Relaxed structures from a DFT study of Si on As's site at the Ga core of the 90° Shockley partial in GaAs (F-43m)

They can include metastable forms and reference structures, such as a clean host or a free molecule. Learned potentials proposed many of the starting structures, and made any amorphous part.

The defect in the dipole's cell (As287Ga288Si, charge +3), relaxed in r2SCAN:
576
Lattice="19.6274 -19.6999 0.0151 21.968 19.6999 -0.0305 0 0 16.0337" pbc="T T T"
Ga 24.92 -12.699 0.007
As 10.981 -10.273 0.009
As 24.887 -10.253 0.007
As 17.968 -10.248 0.008
Ga 20.286 -9.434 0.008
Ga 27.183 -9.435 0.006
As 20.315 -6.975 0.017
As 27.198 -6.99 0.012
Ga 22.634 -6.158 0.014
Ga 29.5 -6.191 0.029
Ga 15.679 -6.133 0.018
As 15.782 -3.665 0.036
As 22.75 -3.697 0.017
As 29.557 -3.737 0.019
Ga 18.155 -2.868 0.03
Ga 25.071 -2.866 0.006
As 18.477 -0.419 0.042
Ga 20.822 0.422 0.012
As 35.458 2.824 -0.007
As 21.139 2.867 0.015
As 14.375 3.001 0.031
Ga 23.476 3.702 0.005
Ga 16.663 3.764 0.032
As 30.605 6.089 0.024
As 16.719 6.197 0.026
As 23.584 6.155 0.004
Ga 32.943 6.938 -0.011
Ga 12.152 7.032 0.001
Ga 19.017 6.999 0.011
Ga 25.916 6.961 0.001
As 12.139 9.449 0.002
As 19.027 9.443 0.009
As 25.946 9.422 -0.007
Ga 14.439 10.234 0.038
Ga 28.272 10.232 0
Ga 21.325 10.263 -0.006
As 21.279 12.718 -0.017
As 28.243 12.7 -0.024
Ga 16.693 13.477 -0.008
Ga 30.592 3.606 0.081
As 14.407 12.666 0.076
Ga 31.87 -3.01 0.217
Ga 13.804 0.643 0.369
As 32.434 -0.622 0.719
Ga 11.596 0.621 1.531
As 34.73 -0.613 1.728
Ga 24.312 0.422 1.946
Ga 39.299 0.434 1.94
As 11.018 2.997 1.925
As 22.001 19.277 1.932
As 17 -16.815 1.993
Ga 19.303 -15.984 1.993
As 19.18 -13.533 2
As 26.073 -13.537 1.998
Ga 14.473 -12.748 2.007
Ga 21.482 -12.714 2
As 14.463 -10.263 2.007
As 21.441 -10.261 2.007
As 28.311 -10.248 2.011
Ga 30.617 -9.485 2.018
Ga 9.814 -9.426 2.014
Ga 16.796 -9.433 2.015
Ga 23.743 -9.439 2.01
As 30.604 -7.064 2.019
As 16.826 -6.961 2.029
As 23.765 -6.987 2.014
As 9.817 -6.937 1.999
Ga 19.166 -6.155 2.024
Ga 26.067 -6.173 2.012
Ga 12.15 -6.044 1.974
As 4.989 -3.716 1.986
As 19.284 -3.691 2.037
As 26.156 -3.719 2.009
As 12.165 -3.54 1.953
Ga 35.106 -3.03 2.004
Ga 7.301 -2.883 1.993
Ga 21.628 -2.864 2.018
Ga 28.461 -2.932 2.02
Ga 14.613 -2.84 2.04
As 28.782 -0.478 1.954
As 6.966 -0.419 1.988
As 21.946 -0.415 2.005
Ga 4.61 0.417 1.975
As 4.276 2.867 1.974
As 17.723 2.881 2.038
As 24.634 2.865 1.998
Ga 34.164 3.566 1.999
Ga 6.544 3.717 1.981
Ga 20.036 3.705 2.024
Ga 27.011 3.658 2.001
Ga 13.239 3.907 1.958
As 27.088 6.124 2
As 34.106 6.064 1.985
As 20.133 6.158 2.016
As 13.292 6.304 2.023
Ga 29.438 6.921 2.034
Ga 8.711 7.027 1.985
Ga 15.603 7.028 2.024
Ga 22.443 6.982 2.008
As 22.469 9.438 2.001
As 29.459 9.406 2.004
As 15.594 9.453 2.037
Ga 24.783 10.249 1.994
Ga 17.887 10.261 2.013
As 17.839 12.704 2.007
As 24.745 12.709 1.98
Ga 20.125 13.531 1.99
Ga 27.059 13.522 1.978
As 20.013 15.984 1.97
Ga 22.293 16.817 1.957
Ga 32.89 -6.287 2.123
As 15.136 -0.405 2.127
Ga 17.472 0.429 2.088
As 31.714 2.765 2.135
As 32.852 -3.859 2.243
Ga 31.03 0.394 2.452
Si 10.724 -0.329 3.629
Ga 10.892 -2.717 3.936
As 38.092 -0.426 3.882
Ga 8.288 0.447 3.893
Ga 27.634 0.4 3.908
Ga 35.703 0.417 3.862
Ga 9.918 3.817 3.94
As 20.462 -16.825 3.993
Ga 22.749 -15.995 3.99
As 15.682 -13.541 4.005
As 22.632 -13.547 4.001
Ga 18.003 -12.716 4.002
Ga 24.919 -12.724 3.999
As 10.979 -10.282 4.015
As 17.969 -10.256 4.012
As 24.871 -10.281 4.01
Ga 27.158 -9.465 4.012
Ga 13.296 -9.401 4.004
Ga 20.288 -9.441 4.011
As 20.318 -6.983 4.02
As 27.154 -7.037 4.018
As 13.309 -6.906 3.992
Ga 29.463 -6.324 4.022
Ga 22.634 -6.16 4.017
Ga 8.607 -6.13 4
Ga 15.665 -6.122 4.035
As 29.453 -3.913 4.009
As 36.241 -3.759 4.027
As 8.568 -3.663 3.981
As 22.745 -3.704 4.019
Ga 3.785 -2.899 3.987
Ga 18.143 -2.856 4.042
Ga 25.063 -2.88 4.011
As 3.473 -0.44 3.951
As 25.33 -0.428 3.987
Ga 1.149 0.423 3.957
Ga 20.86 0.423 4.046
As 28.148 2.819 4.028
As 7.704 2.872 3.96
As 21.154 2.869 4.024
As 35.429 2.857 3.985
As 14.309 3.038 3.998
Ga 23.491 3.695 4.008
Ga 37.766 3.701 3.961
Ga 16.649 3.759 4.032
As 9.872 6.241 3.979
As 16.705 6.196 4.033
As 23.592 6.152 4.007
Ga 32.942 6.926 3.999
Ga 19.012 6.99 4.02
Ga 25.922 6.961 4.002
Ga 12.15 7.057 4.027
As 19.023 9.435 4.014
As 25.952 9.425 3.995
As 12.136 9.474 4.026
Ga 28.278 10.241 4
Ga 21.321 10.257 4.006
As 21.275 12.71 3.995
As 28.256 12.712 3.98
Ga 16.694 13.494 4.019
Ga 23.575 13.524 3.984
As 23.458 15.98 3.965
Ga 18.857 16.823 3.967
As 15.755 -3.648 4.06
As 18.495 -0.41 4.116
Ga 14.29 0.637 4.127
Ga 30.573 3.6 4.13
As 30.598 6.083 4.067
Ga 14.449 10.219 4.05
As 14.425 12.642 4.086
Ga 31.663 -3.037 4.247
As 31.145 -0.636 4.774
As 28.841 -0.625 5.767
As 6.972 -0.407 5.843
Ga 11.033 0.637 5.751
As 34.785 -0.477 5.912
Ga 4.623 0.418 5.914
Ga 39.253 0.424 5.898
Ga 6.551 3.719 5.949
As 21.979 19.279 5.91
As 16.975 -16.821 5.998
Ga 19.286 -15.992 5.994
As 19.168 -13.538 6.008
As 26.076 -13.535 5.995
Ga 14.511 -12.704 6.011
Ga 21.473 -12.721 6.004
As 21.432 -10.267 6.017
As 14.48 -10.233 6.005
As 28.314 -10.243 6.014
Ga 30.613 -9.459 6.045
Ga 9.812 -9.432 6.021
Ga 16.811 -9.425 6.016
Ga 23.734 -9.449 6.013
As 16.841 -6.962 6.024
As 23.751 -7 6.023
As 30.603 -7.037 6.049
As 9.81 -6.943 6.004
Ga 19.176 -6.156 6.025
Ga 26.054 -6.203 6.025
Ga 12.14 -6.056 5.996
As 26.117 -3.758 6.024
As 4.993 -3.717 5.99
As 19.295 -3.697 6.032
As 12.142 -3.555 5.951
Ga 28.417 -3.027 5.994
Ga 7.3 -2.868 5.962
Ga 21.637 -2.87 6.027
Ga 35.081 -2.938 6.014
As 21.96 -0.422 6.044
Ga 24.289 0.433 6.014
As 4.284 2.867 5.965
As 17.702 2.887 6.043
As 24.617 2.874 6.021
As 11.017 3.038 5.984
Ga 20.033 3.699 6.026
Ga 26.978 3.686 6.007
Ga 34.245 3.684 6.028
As 27.076 6.144 6.014
As 34.16 6.144 6.001
As 20.131 6.155 6.024
As 13.289 6.253 6.026
Ga 29.421 6.948 6.045
Ga 8.715 7.029 5.977
Ga 15.594 7.013 6.046
Ga 22.445 6.975 6.013
As 22.471 9.433 6.009
As 29.452 9.422 6.012
Ga 17.887 10.244 6.021
Ga 24.786 10.244 6.001
As 17.845 12.684 6.012
As 24.748 12.706 5.988
Ga 20.123 13.535 5.996
Ga 27.062 13.519 5.981
As 20.009 15.99 5.977
Ga 22.29 16.821 5.966
Ga 32.9 -6.276 6.1
Ga 14.556 -2.803 6.051
Ga 17.31 0.449 6.103
As 31.916 2.821 6.147
Ga 13.299 3.837 6.057
As 15.59 9.441 6.054
As 32.867 -3.846 6.174
As 14.834 -0.329 6.264
Ga 32.556 0.442 6.453
As 10.254 -0.412 7.802
Ga 10.838 -2.841 7.932
As 3.498 -0.428 7.929
As 38.24 -0.434 7.94
Ga 27.889 0.413 7.904
Ga 35.939 0.391 7.868
Ga 7.952 0.455 7.882
As 20.459 -16.825 7.991
Ga 22.747 -15.995 7.978
As 15.686 -13.531 8.017
As 22.637 -13.542 8.002
Ga 18.005 -12.708 8.016
Ga 24.921 -12.699 7.988
As 10.981 -10.273 8.028
As 24.887 -10.254 8.013
As 17.967 -10.247 8.024
Ga 13.304 -9.414 8.011
Ga 20.286 -9.434 8.022
Ga 27.183 -9.434 8.02
As 20.315 -6.975 8.033
As 27.198 -6.989 8.03
As 13.327 -6.928 7.988
Ga 8.594 -6.159 8.007
Ga 22.634 -6.157 8.029
Ga 29.5 -6.191 8.046
Ga 15.678 -6.134 8.024
As 36.232 -3.784 8.002
As 8.514 -3.693 7.983
As 15.778 -3.666 8.018
As 22.75 -3.697 8.033
As 29.557 -3.738 8.037
Ga 3.804 -2.891 7.992
Ga 18.152 -2.87 8.032
Ga 25.071 -2.866 8.022
As 25.489 -0.426 7.953
Ga 1.135 0.42 7.951
Ga 20.821 0.424 8.024
As 28.186 2.848 7.987
As 35.458 2.825 8.01
As 7.668 2.902 7.962
As 21.139 2.869 8.035
Ga 23.477 3.703 8.023
Ga 37.768 3.712 7.988
Ga 9.886 3.847 7.978
As 30.605 6.09 8.042
As 16.728 6.211 8.048
As 23.585 6.156 8.022
As 9.855 6.259 7.985
Ga 32.943 6.939 8.008
Ga 12.154 7.035 8.026
Ga 19.025 7.007 8.032
Ga 25.916 6.962 8.019
As 19.031 9.449 8.028
As 25.947 9.424 8.01
As 12.139 9.452 8.024
Ga 28.273 10.234 8.016
Ga 21.329 10.267 8.013
As 21.282 12.721 8.002
As 28.245 12.702 7.993
Ga 16.694 13.478 8.01
Ga 23.583 13.534 7.991
As 23.471 15.992 7.974
Ga 18.855 16.803 7.985
As 18.473 -0.42 8.062
As 14.396 3.031 8.062
Ga 30.592 3.606 8.1
Ga 16.68 3.782 8.058
Ga 14.441 10.235 8.059
As 14.407 12.667 8.095
Ga 31.87 -3.01 8.234
Ga 13.888 0.669 8.394
As 32.433 -0.622 8.737
Ga 11.647 0.7 9.43
As 34.73 -0.613 9.746
As 12.219 -3.566 9.915
As 6.931 -0.439 9.914
As 11.016 3.006 9.936
Ga 6.498 3.763 9.928
As 22.005 19.279 9.939
As 17.002 -16.814 10.008
Ga 19.305 -15.983 10.003
As 19.18 -13.532 10.014
As 26.058 -13.505 9.997
Ga 14.474 -12.746 10.022
Ga 21.482 -12.713 10.008
As 14.463 -10.26 10.019
As 21.44 -10.26 10.021
As 28.31 -10.247 10.027
Ga 30.615 -9.484 10.037
Ga 9.816 -9.422 10.033
Ga 16.795 -9.429 10.029
Ga 23.742 -9.441 10.019
As 30.603 -7.064 10.038
As 16.824 -6.956 10.04
As 23.764 -6.989 10.029
As 9.826 -6.927 10.011
Ga 19.164 -6.152 10.037
Ga 26.066 -6.173 10.028
Ga 12.166 -6.067 9.979
As 5.004 -3.712 10.009
As 19.277 -3.688 10.048
As 26.155 -3.718 10.027
Ga 35.106 -3.03 10.022
Ga 7.329 -2.904 10.014
Ga 21.623 -2.863 10.032
Ga 28.46 -2.932 10.037
Ga 14.659 -2.827 10.031
As 28.781 -0.478 9.971
As 21.94 -0.414 10.022
Ga 4.55 0.422 9.956
Ga 24.307 0.422 9.962
Ga 39.301 0.435 9.953
As 4.252 2.873 9.979
As 24.634 2.866 10.016
Ga 34.165 3.566 10.016
Ga 20.035 3.705 10.046
Ga 27.011 3.66 10.018
Ga 13.261 3.889 10.024
As 27.089 6.127 10.017
As 34.108 6.065 10.003
As 20.135 6.157 10.036
As 13.291 6.291 10.044
Ga 8.709 7.028 9.989
Ga 22.445 6.983 10.028
As 22.473 9.439 10.019
As 29.462 9.412 10.021
Ga 17.885 10.259 10.034
Ga 24.787 10.253 10.012
As 17.838 12.702 10.025
As 24.752 12.713 9.999
Ga 20.124 13.531 10.008
Ga 27.068 13.526 9.996
As 20.012 15.984 9.989
Ga 22.291 16.818 9.974
Ga 32.889 -6.287 10.141
Ga 17.465 0.429 10.11
As 17.725 2.878 10.059
Ga 29.439 6.924 10.052
Ga 15.601 7.022 10.051
As 15.592 9.448 10.057
As 15.157 -0.407 10.164
As 31.715 2.764 10.152
As 32.852 -3.859 10.261
Ga 31.03 0.394 10.469
As 11.549 -0.338 11.752
As 38.096 -0.426 11.898
Ga 27.632 0.4 11.925
Ga 35.706 0.417 11.879
Ga 7.564 0.642 11.941
Ga 9.929 3.805 11.948
As 20.455 -16.824 12.009
Ga 22.737 -15.985 12.004
As 15.683 -13.538 12.021
As 22.624 -13.541 12.016
Ga 18.004 -12.713 12.019
Ga 24.908 -12.715 12.014
As 10.983 -10.28 12.032
As 17.968 -10.252 12.028
As 24.867 -10.275 12.026
Ga 27.156 -9.464 12.028
Ga 13.302 -9.403 12.02
Ga 20.288 -9.439 12.028
As 20.315 -6.981 12.037
As 27.153 -7.037 12.034
As 13.318 -6.91 12.009
Ga 29.461 -6.323 12.039
Ga 22.632 -6.162 12.034
Ga 8.659 -6.076 12.017
As 29.452 -3.912 12.026
As 36.239 -3.761 12.044
As 22.74 -3.704 12.035
As 8.672 -3.561 11.997
Ga 3.786 -2.902 12.003
Ga 25.058 -2.88 12.027
Ga 11.115 -2.789 11.967
As 3.462 -0.44 11.962
As 25.327 -0.428 12.003
Ga 1.134 0.423 11.971
As 28.149 2.82 12.045
As 14.287 2.897 12.011
As 21.156 2.868 12.044
As 35.432 2.857 12.001
As 7.624 3.026 11.977
Ga 23.491 3.698 12.026
Ga 37.769 3.703 11.978
As 9.853 6.232 11.991
As 23.598 6.157 12.025
Ga 32.944 6.927 12.016
Ga 12.145 7.044 12.043
Ga 18.995 6.971 12.037
Ga 25.929 6.972 12.019
As 19.017 9.421 12.031
As 25.967 9.441 12.012
As 12.129 9.464 12.043
Ga 21.316 10.25 12.023
Ga 28.297 10.267 12.017
As 21.274 12.706 12.011
As 28.293 12.752 11.997
Ga 16.691 13.491 12.036
Ga 23.574 13.522 12
As 23.458 15.979 11.982
Ga 18.855 16.822 11.984
Ga 15.671 -6.116 12.052
As 15.76 -3.643 12.078
Ga 18.145 -2.852 12.059
As 18.49 -0.406 12.139
Ga 13.979 0.435 12.132
Ga 20.852 0.421 12.066
Ga 30.574 3.6 12.147
Ga 16.6 3.704 12.052
As 30.599 6.084 12.084
As 16.69 6.155 12.051
Ga 14.443 10.212 12.068
As 14.422 12.637 12.103
Ga 31.662 -3.037 12.264
As 31.144 -0.636 12.791
As 28.839 -0.624 13.784
Ga 10.901 0.681 13.808
As 34.786 -0.477 13.928
Ga 39.254 0.425 13.916
As 21.981 19.28 13.933
As 16.977 -16.82 14.016
Ga 19.287 -15.99 14.016
As 19.168 -13.537 14.027
As 26.059 -13.501 14.028
Ga 14.512 -12.702 14.029
Ga 21.473 -12.719 14.028
As 21.431 -10.266 14.035
As 14.481 -10.231 14.026
As 28.311 -10.243 14.03
Ga 23.734 -9.452 14.036
Ga 9.816 -9.428 14.035
Ga 16.811 -9.421 14.036
As 16.84 -6.957 14.045
As 23.75 -7.001 14.041
As 9.821 -6.935 14.026
Ga 19.176 -6.152 14.045
Ga 26.052 -6.203 14.042
Ga 12.161 -6.083 14.029
As 26.115 -3.758 14.04
As 5.002 -3.717 14.002
As 12.208 -3.586 14.032
Ga 28.415 -3.026 14.011
Ga 7.324 -2.903 13.974
Ga 21.634 -2.87 14.046
Ga 35.081 -2.938 14.03
As 6.89 -0.436 13.967
Ga 4.531 0.426 13.966
Ga 24.287 0.433 14.031
As 4.255 2.878 13.992
As 24.618 2.874 14.037
As 10.994 3.058 14
Ga 20.022 3.693 14.042
Ga 26.978 3.687 14.023
Ga 34.247 3.684 14.044
Ga 6.501 3.768 14.032
Ga 13.316 3.801 14.032
As 20.128 6.15 14.04
As 27.078 6.146 14.03
As 34.163 6.144 14.017
As 13.281 6.225 14.037
Ga 8.712 7.029 14.001
Ga 22.443 6.974 14.028
As 22.472 9.432 14.024
As 29.455 9.427 14.029
Ga 17.882 10.237 14.035
Ga 24.788 10.245 14.016
As 17.842 12.678 14.028
As 24.751 12.707 14.003
Ga 20.12 13.532 14.012
Ga 27.067 13.519 13.997
As 20.006 15.988 13.992
Ga 22.286 16.82 13.981
Ga 30.611 -9.459 14.06
As 30.601 -7.036 14.065
Ga 32.899 -6.276 14.116
As 19.291 -3.694 14.054
Ga 14.61 -2.781 14.097
As 21.958 -0.422 14.061
Ga 17.279 0.435 14.127
As 17.696 2.871 14.059
Ga 15.586 6.998 14.055
Ga 29.423 6.951 14.061
As 15.585 9.429 14.069
As 32.867 -3.846 14.191
As 31.918 2.821 14.163
As 14.852 -0.32 14.281
Ga 32.557 0.442 14.468
As 10.221 -0.423 15.816
Ga 27.889 0.413 15.92
Ga 35.94 0.391 15.885
As 20.457 -16.825 16.017
Ga 22.745 -15.993 16.025
As 15.686 -13.531 16.035
As 22.636 -13.541 16.028
Ga 18.005 -12.708 16.036
Ga 13.305 -9.416 16.036
As 13.33 -6.932 16.03
Ga 8.593 -6.165 16.029
As 36.231 -3.785 16.018
As 8.512 -3.7 16.01
Ga 3.801 -2.893 16.01
Ga 10.838 -2.852 15.966
As 3.489 -0.429 15.996
As 25.49 -0.426 15.969
As 38.24 -0.434 15.958
Ga 1.129 0.419 15.982
Ga 7.933 0.455 15.98
As 28.186 2.848 16.003
As 7.662 2.903 15.994
Ga 37.768 3.712 16.006
Ga 9.878 3.849 16.021
As 9.851 6.261 16.006
Ga 23.58 13.532 16.006
As 23.468 15.99 15.984
Ga 18.855 16.803 16.001
